Relaxed structures: AgAuCdGeTe4

In AgAuCdGeTe4, every Cd atom was replaced by Ca or Zn. Each began in the structure of AgAuCdGeTe4, and the atoms and the lattice relaxed within its symmetry.

AgAuCdGeTe4 (I-4), relaxed in LDA (GPAW):
{"group": "I-4", "cell": {"a": 6.229, "c": 12.32}, "sites": [["Ag", "2d", 0, 0.5, 0.75], ["Au", "2a", 0, 0, 0], ["Cd", "2b", 0, 0, 0.5], ["Ge", "2c", 0, 0.5, 0.25], ["Te", "8g", 0.2371, 0.2497, 0.1285]]}

AgAuCdGeTe4 (I-4), relaxed in r2SCAN0 (our DFT code):
{"group": "I-4", "cell": {"a": 6.393, "c": 12.341}, "sites": [["Ag", "2d", 0, 0.5, 0.75], ["Au", "2a", 0, 0, 0], ["Cd", "2b", 0, 0, 0.5], ["Ge", "2c", 0, 0.5, 0.25], ["Te", "8g", 0.2292, 0.2579, 0.1293]]}

AgAuCaGeTe4 (I-4), unstable to distortion according to a learned potential, relaxed in PBEsol (our DFT code):
{"group": "I-4", "cell": {"a": 6.323, "c": 13.185}, "sites": [["Ag", "2d", 0, 0.5, 0.75], ["Au", "2a", 0, 0, 0], ["Ca", "2b", 0, 0, 0.5], ["Ge", "2c", 0, 0.5, 0.25], ["Te", "8g", 0.2188, 0.2377, 0.136]]}

AgAuCaGeTe4 (I-4), unstable to distortion according to a learned potential, relaxed in LDA (GPAW):
{"group": "I-4", "cell": {"a": 6.222, "c": 13.113}, "sites": [["Ag", "2d", 0, 0.5, 0.75], ["Au", "2a", 0, 0, 0], ["Ca", "2b", 0, 0, 0.5], ["Ge", "2c", 0, 0.5, 0.25], ["Te", "8g", 0.2208, 0.2368, 0.1361]]}

AgAuCaGeTe4 (I-4), unstable to distortion according to a learned potential, relaxed in GAM (VASP):
{"group": "I-4", "cell": {"a": 6.683, "c": 13.275}, "sites": [["Ag", "2d", 0, 0.5, 0.75], ["Au", "2a", 0, 0, 0], ["Ca", "2b", 0, 0, 0.5], ["Ge", "2c", 0, 0.5, 0.25], ["Te", "8g", 0.2142, 0.2516, 0.1344]]}

AgAuCaGeTe4 (I-4), unstable to distortion according to a learned potential, relaxed in r2SCAN0 (our DFT code):
{"group": "I-4", "cell": {"a": 6.441, "c": 13.003}, "sites": [["Ag", "2d", 0, 0.5, 0.75], ["Au", "2a", 0, 0, 0], ["Ca", "2b", 0, 0, 0.5], ["Ge", "2c", 0, 0.5, 0.25], ["Te", "8g", 0.213, 0.2462, 0.1364]]}

AgAuZnGeTe4 (I-4), relaxed in r2SCAN (our DFT code):
{"group": "I-4", "cell": {"a": 6.308, "c": 12.155}, "sites": [["Ag", "2d", 0, 0.5, 0.75], ["Au", "2a", 0, 0, 0], ["Ge", "2c", 0, 0.5, 0.25], ["Te", "8g", 0.2345, 0.7447, 0.3768], ["Zn", "2b", 0, 0, 0.5]]}

AgAuZnGeTe4 (I-4), relaxed in PBEsol (our DFT code):
{"group": "I-4", "cell": {"a": 6.231, "c": 12.139}, "sites": [["Ag", "2d", 0, 0.5, 0.75], ["Au", "2a", 0, 0, 0], ["Ge", "2c", 0, 0.5, 0.25], ["Te", "8g", 0.2386, 0.7475, 0.3771], ["Zn", "2b", 0, 0, 0.5]]}

AgAuZnGeTe4 (I-4), relaxed in LDA (GPAW):
{"group": "I-4", "cell": {"a": 6.145, "c": 12.013}, "sites": [["Ag", "2d", 0, 0.5, 0.75], ["Au", "2a", 0, 0, 0], ["Ge", "2c", 0, 0.5, 0.25], ["Te", "8g", 0.2389, 0.7497, 0.3771], ["Zn", "2b", 0, 0, 0.5]]}

AgAuZnGeTe4 (I-4), relaxed in GAM (VASP):
{"group": "I-4", "cell": {"a": 6.534, "c": 12.487}, "sites": [["Ag", "2d", 0, 0.5, 0.75], ["Au", "2a", 0, 0, 0], ["Ge", "2c", 0, 0.5, 0.25], ["Te", "8g", 0.2303, 0.7399, 0.3762], ["Zn", "2b", 0, 0, 0.5]]}

AgAuZnGeTe4 (I-4), relaxed in r2SCAN0 (our DFT code):
{"group": "I-4", "cell": {"a": 6.299, "c": 12.046}, "sites": [["Ag", "2d", 0, 0.5, 0.75], ["Au", "2a", 0, 0, 0], ["Ge", "2c", 0, 0.5, 0.25], ["Te", "8g", 0.2317, 0.7419, 0.3761], ["Zn", "2b", 0, 0, 0.5]]}

AgAuZnGeTe4 (I-4), held on the lattice of AgAuCdGeTe4, relaxed in r2SCAN (our DFT code):
{"group": "I-4", "cell": {"a": 6.403, "c": 12.48}, "sites": [["Ag", "2d", 0, 0.5, 0.75], ["Au", "2a", 0, 0, 0], ["Ge", "2c", 0, 0.5, 0.25], ["Te", "8g", 0.2345, 0.7428, 0.3768], ["Zn", "2b", 0, 0, 0.5]]}

AgAuZnGeTe4 (I-4), held on the lattice of AgAuCdGeTe4, relaxed in PBEsol (our DFT code):
{"group": "I-4", "cell": {"a": 6.317, "c": 12.456}, "sites": [["Ag", "2d", 0, 0.5, 0.75], ["Au", "2a", 0, 0, 0], ["Ge", "2c", 0, 0.5, 0.25], ["Te", "8g", 0.2393, 0.7458, 0.3771], ["Zn", "2b", 0, 0, 0.5]]}

AgAuZnGeTe4 (I-4), held on the lattice of AgAuCdGeTe4, relaxed in LDA (GPAW):
{"group": "I-4", "cell": {"a": 6.229, "c": 12.32}, "sites": [["Ag", "2d", 0, 0.5, 0.75], ["Au", "2a", 0, 0, 0], ["Ge", "2c", 0, 0.5, 0.25], ["Te", "8g", 0.2398, 0.7481, 0.3771], ["Zn", "2b", 0, 0, 0.5]]}

AgAuZnGeTe4 (I-4), held on the lattice of AgAuCdGeTe4, relaxed in GAM (VASP):
{"group": "I-4", "cell": {"a": 6.635, "c": 12.805}, "sites": [["Ag", "2d", 0, 0.5, 0.75], ["Au", "2a", 0, 0, 0], ["Ge", "2c", 0, 0.5, 0.25], ["Te", "8g", 0.2294, 0.7377, 0.3759], ["Zn", "2b", 0, 0, 0.5]]}

AgAuZnGeTe4 (I-4), held on the lattice of AgAuCdGeTe4, relaxed in r2SCAN0 (our DFT code):
{"group": "I-4", "cell": {"a": 6.393, "c": 12.34}, "sites": [["Ag", "2d", 0, 0.5, 0.75], ["Au", "2a", 0, 0, 0], ["Ge", "2c", 0, 0.5, 0.25], ["Te", "8g", 0.2304, 0.7395, 0.3759], ["Zn", "2b", 0, 0, 0.5]]}
